Relaxed structures: amorphous In14Sb5Te73S8

A learned potential made each cell by melting and quenching, and DFT then relaxed it at 0 K.

A cell of the glass, with its volume free (In13S8Sb5Te71), relaxed in r2SCAN+rVV10:
97
Lattice="14.9909 0 0 0 14.9909 0 0 0 14.9909" pbc="T T T"
Te 5.076 0.004 0.038
Te 7.674 1.352 0.116
Te 3.71 9.329 0.271
Te 0.924 9.389 0.455
Te 11.432 10.719 0.653
Te 7.348 10.151 0.846
Te 9.814 8.559 1.061
S 0.462 1.959 1.342
Te 9.782 3.031 1.352
Te 8.278 5.328 1.532
Te 8.789 14.017 1.748
Sb 13.074 1.33 1.755
Te 12.522 6.073 1.842
Te 0.293 5.894 2.043
Te 3.713 4.983 2.207
In 4.122 7.703 2.542
Te 4.494 0.972 2.55
In 1.662 14.971 2.608
Te 4.853 11.752 2.782
Te 10.633 11.949 3.015
S 6.518 8.132 3.307
Te 13.847 14.052 3.412
Te 2.23 12.198 3.516
Te 14.269 10.249 3.712
Sb 6.289 14.071 4.111
In 0.368 4.061 4.151
Te 10.11 0.244 4.485
Te 12.73 3.15 4.474
Te 9.403 5.142 4.5
Te 12.84 8.074 4.544
S 3.094 8.713 4.628
Te 4.594 4.576 4.838
In 6.928 6.292 4.972
Te 7.781 1.631 5.056
Te 1.703 1.693 5.083
Te 10.401 9.505 5.074
In 5.417 9.796 5.166
Te 7.732 11.497 5.45
Sb 14 0.835 5.774
S 4.679 14.581 6.085
In 2.878 12.808 6.172
In 3.463 6.875 6.326
In 14.161 11.352 6.268
Te 0.746 5.834 6.386
Te 10.958 5.55 6.829
S 5.977 7.72 6.871
S 4.166 10.984 7.24
Te 10.966 14.739 7.154
Te 11.535 11.424 7.317
Te 0.528 13.506 7.458
Te 10.152 8.025 7.629
S 0.104 9.316 7.595
Te 7.468 1.586 8.161
Te 4.391 3.622 8.151
In 6.072 14.105 8.209
Te 10.805 2.261 8.326
Te 1.644 3.992 8.301
Te 7.6 11.756 8.311
Te 13.556 2.771 8.412
In 2.379 9.861 8.579
S 3.046 7.475 8.812
Sb 13.325 9.095 9.378
In 5.551 7.59 9.51
Te 12.812 12.871 9.61
Te 2.242 0.972 9.867
Te 14.353 6.543 10.194
Te 8.358 7.165 10.299
Te 5.363 4.833 10.505
Te 11.846 5.401 10.599
Te 4.573 14.145 10.673
Te 9.521 9.977 10.817
Te 2.217 11.566 10.784
Te 7.009 1.65 11.115
In 13.498 2.529 11.236
Te 6.937 12.282 11.313
Te 8.906 14.375 11.412
Te 0.209 0.093 11.55
Te 14.736 10.542 11.529
Te 5.218 9.477 11.618
Te 11.097 12.389 11.748
Te 9.077 3.481 11.816
Te 2.611 4.422 11.818
Te 11.692 9.087 12.37
Te 11.101 1.639 12.549
Sb 7.413 8.153 12.833
Te 11.139 6.472 13.097
Te 0.179 8.096 13.068
Te 14.977 4.054 13.152
Te 3.274 6.649 13.542
Te 3.89 2.311 13.59
In 1.245 1.362 13.92
Te 5.954 5.901 13.914
Te 8.061 12.37 14.419
Te 12.75 14.535 14.411
Te 12.124 3.9 14.907
Te 2.048 13.605 14.903
Te 14.516 12.416 14.966

A cell of the glass, with its volume free (In15S8Sb5Te75), relaxed in r2SCAN+rVV10:
103
Lattice="15.194 0 0 0 15.194 0 0 0 15.194" pbc="T T T"
Sb 2.932 3.664 0.26
Te 7.661 9.275 0.47
Te 10.421 9.116 0.72
Te 14.129 8.228 1.252
Sb 12.705 2.17 1.437
S 14.927 3.238 1.4
Te 8.885 0.934 1.771
Te 7.83 5.331 1.803
Te 2.148 9.024 1.909
Te 6.998 12.81 1.865
Te 0.071 14.289 1.902
Te 13.548 12.144 2.069
Te 5.188 3.174 2.281
Te 11.464 4.331 2.832
Te 3.917 0.821 2.901
Te 4.413 12.223 2.973
Te 4.722 8.909 3.071
Te 9.036 11.877 3.431
Te 10.696 8.108 3.491
Te 4.507 6.146 3.566
In 14.747 7.087 3.721
Te 14.133 0.747 3.827
Te 8.097 7.202 3.781
Te 10.416 14.405 3.938
Te 7.923 2.528 3.976
Te 1.317 10.877 4.013
Te 1.876 5.545 4.369
Sb 1.801 1.999 4.843
Te 13.311 4.831 4.825
Te 6.489 0.036 5.08
Te 13.721 9.262 5.316
Te 10.664 1.993 5.434
Te 5.073 12.656 5.734
Te 2.272 14.611 5.883
Te 7.243 10.912 6.127
Te 11.693 12.879 6.148
Te 14.623 13.804 6.06
Te 2.657 9.685 6.154
Te 11.726 7.271 6.275
Te 4.009 3.037 6.504
Te 7.119 3.965 6.659
Te 0.157 2.96 7.183
Te 10.1 9.4 7.24
Te 8.194 14.72 7.246
Te 9.6 5.128 7.349
Te 4.108 7.16 7.483
In 2.045 5.201 7.703
Te 12.102 1.5 7.767
In 0.302 9.159 7.767
S 15.079 6.663 7.964
Te 8.05 7.449 8.103
Te 0.562 12.147 8.101
In 3.593 0.9 8.36
Te 6.323 9.987 8.649
In 7.628 1.867 8.671
Te 11.294 14.158 8.653
Te 0.941 1.3 9.225
Te 5.668 5.764 9.355
S 13.433 9.347 9.583
Te 4.196 13.519 9.703
S 5.416 2.142 9.867
Te 10.098 2.747 9.93
Sb 7.448 12.49 9.863
In 10.889 8.984 9.958
S 11.415 6.45 10.164
Te 2.104 9.742 10.247
In 13.919 6.812 10.258
Te 14.651 13.146 10.514
Te 2.173 4.618 10.647
Te 10.231 11.865 10.629
Te 14.651 4.139 11.012
S 7.8 14.852 11.207
Te 11.951 0.657 11.547
Te 5.358 7.367 11.575
In 14.811 10.363 11.573
In 5.331 0.344 11.663
Te 8.26 4.141 11.718
S 8.978 8.533 11.663
In 2.051 13.523 11.67
In 2.44 7.299 11.761
Te 6.461 11.069 12.194
Te 2.495 1.056 12.339
In 10.021 6.316 12.304
S 15.063 7.718 12.389
In 9.583 0.062 12.898
Sb 9.377 10.659 13.134
Te 12.545 10.154 13.331
Te 13.91 14.734 13.408
Te 4.991 3.997 13.516
Te 5.418 13.091 13.804
Te 11.936 3.461 13.95
Te 15.164 3.665 14.133
Te 1.251 12.119 14.053
Te 6.103 1.559 14.295
Te 8.941 2.558 14.322
In 0.059 6.479 14.596
Te 11.337 6.099 14.732
Te 6.973 6.789 14.664
Te 2.873 6.863 14.699
In 12.526 12.639 14.689
Te 9.761 13.316 14.876
Te 3.684 11.159 15.111
Te 2.918 0.722 15.177

A cell of the glass, with its volume free (In13S8Sb5Te71), relaxed in r2SCAN+rVV10:
97
Lattice="14.8973 0 0 0 14.8973 0 0 0 14.8973" pbc="T T T"
Te 6.49 6.104 0.043
Te 3.118 7.835 0.505
Te 11.147 5.472 0.633
Te 8.223 8.095 0.931
Te 4.875 9.997 0.914
Te 1.157 11.497 1.097
Te 3.56 2.866 1.311
Te 9.13 3.032 1.368
In 12.051 11.926 1.671
Te 9.609 13.543 1.702
In 1.203 1.042 1.884
Sb 11.717 0.879 2.022
Te 0.991 8.819 2.009
S 13.512 14.044 2.033
Te 5.333 13.225 2.072
Te 5.768 1.071 2.245
Te 14.046 2.987 2.222
Te 10.815 9.43 2.165
Te 6.869 4.671 2.354
Te 6.779 9.15 3.142
In 2.825 12.625 3.106
Te 13.085 6.841 3.314
Te 4.685 6.421 3.807
Te 0.588 5.527 3.968
Te 14.107 10.91 3.975
S 1.688 14.715 4.072
Te 3.361 3.928 4.221
Te 10.374 12.897 4.474
Sb 9.689 10.073 4.636
Te 9.007 6.856 4.749
In 14.273 13.724 4.685
Te 11.279 5.133 4.762
Te 6.14 2.802 5.132
Te 13.879 2.949 5.142
Te 2.822 10.499 5.068
Te 12.257 0.652 5.435
Te 8.99 2.753 5.704
Te 7.666 13.85 5.68
Te 5.499 10.717 5.855
Te 12.459 9.782 5.951
Te 1.263 7.099 6.299
In 4.142 6.491 6.707
Te 5.265 0.087 6.837
Te 2.372 1.913 7.115
S 14.858 13.14 7.209
Te 6.115 4.533 7.418
In 8.284 6.934 7.47
In 1.912 11.601 7.646
In 12.844 11.787 7.939
Te 8.438 12.392 7.92
Te 5.788 8.537 8.025
Sb 11.359 4.337 8.108
S 12.879 6.388 8.105
Te 9.44 1.631 8.2
S 9.918 9.002 8.219
Te 4.556 12.672 8.401
Te 0.037 2.663 8.572
In 0.444 5.523 8.663
Te 1.512 9.04 8.775
Te 10.817 13.421 9.003
S 3.032 5.345 9.117
Sb 3.893 2.985 9.24
S 9.585 5.603 9.302
In 11.577 7.765 9.733
Te 7.796 2.821 10.237
Te 8.709 9.89 10.151
Te 13.383 10.094 10.202
Te 12.37 3.009 10.438
Te 6.223 6.71 10.451
Te 3.518 14.262 10.547
Te 6.685 0.275 10.717
Te 1.187 12.679 10.723
Te 13.847 14.339 10.73
Te 1.611 2.411 11.064
S 0.197 6.372 11.063
Te 2.679 9.936 11.39
Sb 11.179 11.204 11.706
In 2.424 5.261 11.83
Te 6.233 11.216 12.047
Te 5.156 4.109 12.172
Te 4.216 7.703 12.174
In 13.245 5.04 12.258
Te 10.504 8.426 12.365
Te 10.187 5.059 12.933
Te 3.819 1.879 13.325
Te 6.567 0.19 13.518
Te 8.568 2.788 13.534
Te 3.919 11.617 13.584
Te 9.162 13.81 13.555
In 13.839 14.011 13.569
Te 11.929 1.112 14.027
Te 14.412 3.107 14.041
Te 8.139 11.167 14.011
Te 13.16 11.277 13.984
Te 12.758 7.371 14.055
Te 1.596 14.39 14.487
Te 1.626 4.983 14.661

A cell of the glass, with its volume free (In15S8Sb5Te75), relaxed in r2SCAN+rVV10:
103
Lattice="15.2955 0 0 0 15.2955 0 0 0 15.2955" pbc="T T T"
Te 0.949 3.746 0.224
Te 5.136 6.923 0.33
In 11.596 13.809 0.434
In 6.05 2.374 0.596
Te 10.017 5.347 0.675
Te 12.21 9.47 0.74
Te 9.181 7.986 0.892
Te 0.757 8.001 1.002
Te 14.697 10.829 1.022
S 13.97 13.325 1.166
Te 5.46 14.867 1.213
Te 7.631 4.321 1.9
Te 2.692 5.074 1.924
Te 13.542 6.865 1.957
In 14.623 2.332 2.144
Te 9.486 14.572 2.091
In 3.894 9.856 2.68
S 6.483 9.929 2.694
Te 1.066 0.154 2.804
Te 10.328 1.857 2.799
Sb 6.501 7.443 2.882
Te 2.389 12.139 2.855
Te 4.567 3.299 2.951
Te 12.719 1.102 3.975
Te 9.866 11.061 4.223
Te 3.956 7.529 4.25
Te 14.942 7.172 4.358
Te 10.195 8.308 4.445
Te 0.431 4.163 4.543
Te 11.377 4.96 4.574
Te 6.698 1.267 4.747
Te 14.275 10.987 4.847
Te 1.871 1.58 5.01
Te 7.073 12.612 5.394
Te 5.835 10.095 5.48
Te 4.598 14.175 5.52
Te 2.468 12.342 5.615
S 7.552 5.866 5.777
Te 9.209 0.77 5.888
In 13.403 3.296 6.106
In 12.634 7.011 6.12
Te 14.659 13.607 6.189
In 11.741 11.101 6.322
Te 3.8 4.542 6.632
Sb 9.482 4.127 6.751
In 8.72 7.837 6.943
In 5.49 2.263 7.091
Te 1.88 7.954 7.142
Te 11.995 13.797 7.241
Te 0.128 1.118 7.308
In 15.075 9.8 7.282
S 14.057 5.461 7.605
S 12.676 8.986 7.727
In 6.093 5.537 7.848
Te 8.262 14.546 8.02
Te 11.569 2.481 8.194
S 10.294 6.112 8.203
Te 5.01 9.887 8.324
Te 3.861 0.477 8.467
Te 9.852 10.078 8.487
Sb 1.369 3.962 8.687
Te 7.464 3.246 8.908
Te 0.189 12.089 8.899
S 7.058 7.527 8.993
Te 4.195 12.428 9.037
Te 7.439 11.349 9.093
In 12.591 4.852 9.567
Te 1.688 6.682 9.679
Te 13.91 0.983 10.237
Te 12.591 12.739 10.198
Te 9.171 0.411 10.419
Te 3.224 2.451 10.354
In 8.791 6.25 10.476
Te 4.563 5.508 10.824
Te 14.801 3.528 11.011
Te 13.231 7.395 10.969
Te 0.777 10.464 11.21
Te 9.933 13.235 11.324
Te 0.795 14.723 11.269
Te 7.256 10.231 11.735
Te 10.672 4.326 11.774
Te 3.091 12.051 11.814
Te 4.271 8.054 12.009
Te 9.598 8.663 11.954
Sb 6.225 2.063 12.11
Te 5.48 14.211 12.333
Te 6.849 4.959 12.398
Te 13.493 11.411 12.744
Te 2.136 6.257 12.879
Te 11.715 6.484 13.155
Te 12.301 0.272 13.623
Te 1.116 1.124 13.63
Te 15.19 7.663 13.586
S 4.539 2.526 13.89
Te 8.337 1.506 14.025
In 14.835 13.823 13.985
Te 7.348 8.036 14.077
Te 10.933 11.452 14.308
In 3.571 15.08 14.306
Sb 7.388 14.156 14.501
Te 2.125 12.497 14.65
Te 13.012 2.601 14.955
Te 3.53 9.222 15.238

A cell of the glass, with its volume free (In13S8Sb5Te71), relaxed in r2SCAN+rVV10:
97
Lattice="14.9909 0 0 0 14.9909 0 0 0 14.9909" pbc="T T T"
S 11.963 14.408 0.191
Te 8.85 5.109 0.286
Te 4.318 14.075 0.301
Te 14.709 0.711 0.525
Te 2.019 2.332 0.52
In 9.65 0.629 0.628
Te 6.761 7.335 0.565
Te 7.172 2.274 0.683
Te 14.654 9.734 0.945
Te 4.847 9.394 1.573
Te 8.822 12.859 1.795
Te 0.127 12.33 1.887
Sb 11.853 12.687 1.888
Te 13.077 2.451 2.055
Te 14.868 5.981 2.137
Te 2.702 7.455 2.11
Te 12.385 9.137 2.527
Te 3.466 12.299 2.855
Sb 0.828 3.353 3.221
Te 8.872 8.657 3.167
Te 7.197 2.735 3.399
Te 9.787 0.913 3.67
Te 3.743 4.105 3.666
Te 1.674 0.465 3.823
Te 12.578 0.214 3.9
Te 4.582 1.447 3.868
Te 11.46 5.162 3.853
Te 6.091 12.536 3.893
In 6.301 9.393 4.044
S 5.822 6.75 4.408
Sb 8.294 6.305 4.612
In 1.613 8.329 4.575
Te 14.855 12.039 4.883
Te 13.839 8.461 5.107
Te 2.475 10.995 5.302
In 10.371 3.094 5.356
S 0.202 3.957 5.575
In 13.339 5.729 5.907
S 5.011 9.653 6.216
Te 8.927 13.436 6.299
In 2.649 4.449 6.361
Te 11.742 13.288 6.363
Te 1.054 0.079 6.49
S 2.32 7.008 6.593
In 4.88 7.185 6.733
Te 5.439 13.313 6.732
Te 8.972 10.145 6.899
S 12.251 2.828 7.026
Te 8.281 3.486 7.148
Te 8.38 7.39 7.319
Te 2.784 1.88 7.698
In 12.274 0.527 8.011
Te 11.245 6.846 7.961
Te 14.883 11.974 8.017
In 6.632 11.066 8.077
Te 4.915 4.885 8.301
In 10.604 4.109 8.748
Te 14.056 9.399 8.734
In 8.217 14.612 8.75
Te 14.055 6.151 8.8
Te 2.432 10.946 8.99
Te 3.733 13.398 9.232
Te 0.256 2.881 9.325
S 10.284 0.845 9.527
Te 5.111 9.267 9.685
Te 14.457 0.281 9.8
Te 6.188 1.115 10.02
S 7.796 12.414 10.057
Te 12.929 4.072 10.652
Te 11.94 11.97 10.657
Te 8.795 5.247 10.948
Te 2.323 6.591 11.022
In 5.866 13.556 11.298
Sb 0.494 9.806 11.431
Te 9.093 9.817 11.384
Te 4.93 5.668 11.469
In 11.011 14.45 11.568
Te 2.592 0.185 11.763
Te 10.503 7.237 11.76
Te 3.879 2.695 12.05
Te 6.475 9.289 12.123
Te 8.38 2.29 12.32
Te 12.758 1.514 12.397
Te 14.135 12.166 12.354
Te 14.188 7.576 12.732
Te 8.613 14.541 13.022
Te 1.468 3.821 13.212
Te 5.537 12.088 13.709
Sb 1.891 7.175 13.775
Te 2.329 9.98 13.802
Te 10.695 2.909 13.924
Te 1.842 13.663 13.982
Te 4.855 5.681 14.374
Te 8.914 11.314 14.441
Te 10.76 6.964 14.584
Te 13.91 4.865 14.841
Te 11.604 10.493 14.879

A cell of the glass, with its volume free (In15S8Sb5Te75), relaxed in r2SCAN+rVV10:
103
Lattice="15.2636 0 0 0 15.2636 0 0 0 15.2636" pbc="T T T"
Te 5.024 5.278 0.179
In 0.626 6.657 0.157
Te 0.654 3.825 0.338
Te 11.984 4.842 0.451
Te 2.846 8.38 0.583
Te 8.404 2.245 0.723
Sb 7.338 7.091 0.833
Te 12.229 0.633 0.932
Te 9.961 8.496 0.99
Te 7.611 13.987 0.996
Te 3.44 12.048 1.193
In 3.773 14.786 1.599
Te 13.955 7.991 1.691
Sb 0.836 10.223 1.777
Te 5.006 3.214 2.269
Te 11.955 11.185 2.283
Te 1.263 0.506 2.525
Te 13.018 3.08 2.51
Te 9.168 4.406 2.472
Te 8.025 11.776 2.587
Te 14.251 12.965 2.552
In 2.241 3.353 2.842
Te 10.37 0.013 3.137
In 5.344 11.384 3.166
Te 6.217 7.187 3.465
Te 10.268 7.358 3.505
Te 5.291 0.585 3.76
Te 2.285 6.203 3.763
In 14.93 7.152 4.246
Te 8.121 8.932 4.545
Te 4.04 9.314 4.565
Te 12.51 0.818 4.709
Te 7.7 3.892 4.825
Te 12.827 5.281 4.758
Te 10.926 11.317 4.789
In 2.704 0.539 5.005
Te 13.842 13.668 5.228
S 1.723 2.846 5.303
Te 5.207 12.98 5.742
Te 8.517 15.06 5.749
Te 14.991 9.475 5.789
Te 2.75 11.564 5.793
In 2.529 4.996 6.33
Te 12.277 9.403 6.535
Te 9.155 2.486 6.754
Te 8.867 6.688 6.851
Te 13.719 3.781 7.021
Te 7.079 11.39 7.022
Te 2.331 14.491 7.403
Te 9.862 13.447 7.625
Te 4.92 5.205 7.763
Te 5.177 8.373 7.825
Te 12.402 14.662 8.044
Te 4.857 2.251 8.09
Te 0.322 5.495 8.094
Te 9.407 9.163 8.105
Te 0.287 0.873 8.45
Te 10.237 4.952 8.559
Te 2.575 8.517 8.642
Te 2.704 11.242 9.067
Te 13.041 7.64 9.2
Te 13.349 12.176 9.157
S 6.141 14.499 9.702
In 2.549 1.97 9.825
In 6.938 2.702 10.003
Te 9.57 1.771 10.071
Sb 6.109 11.968 10.135
Te 7.904 5.479 10.205
Te 14.747 9.605 10.324
In 8.643 14.423 10.287
Te 13.149 1.936 10.45
Te 6.264 8.696 10.532
Te 10.65 8.199 10.583
S 8.528 11.94 10.861
Te 1.541 4.355 10.985
S 3.032 15.232 11.305
Te 12.561 4.846 11.547
Te 14.174 13.51 11.585
Te 4.581 6.996 11.833
Te 1.974 11.194 11.863
Te 11.771 14.781 12.046
S 5.583 2.494 12.122
In 5.495 15.104 12.245
Te 11.324 10.714 12.527
Te 8.59 5.479 12.88
Te 5.216 12.26 12.944
S 8.066 15.022 12.857
Te 13.904 2.716 13.023
S 0.513 7.174 12.967
In 2.612 8.651 12.968
Te 11.873 7.157 13.15
In 13.975 9.079 13.056
In 2.326 0.822 13.543
Te 2.648 3.73 13.52
Te 8.488 9.509 13.497
Sb 8.041 12.664 13.698
In 6.837 3.572 14.024
Te 15.069 0.015 14.195
Te 11.051 12.896 14.165
Sb 11.093 2.525 14.294
S 4.518 0.584 14.724
Te 14.946 11.225 14.676
Te 6.096 9.328 14.923
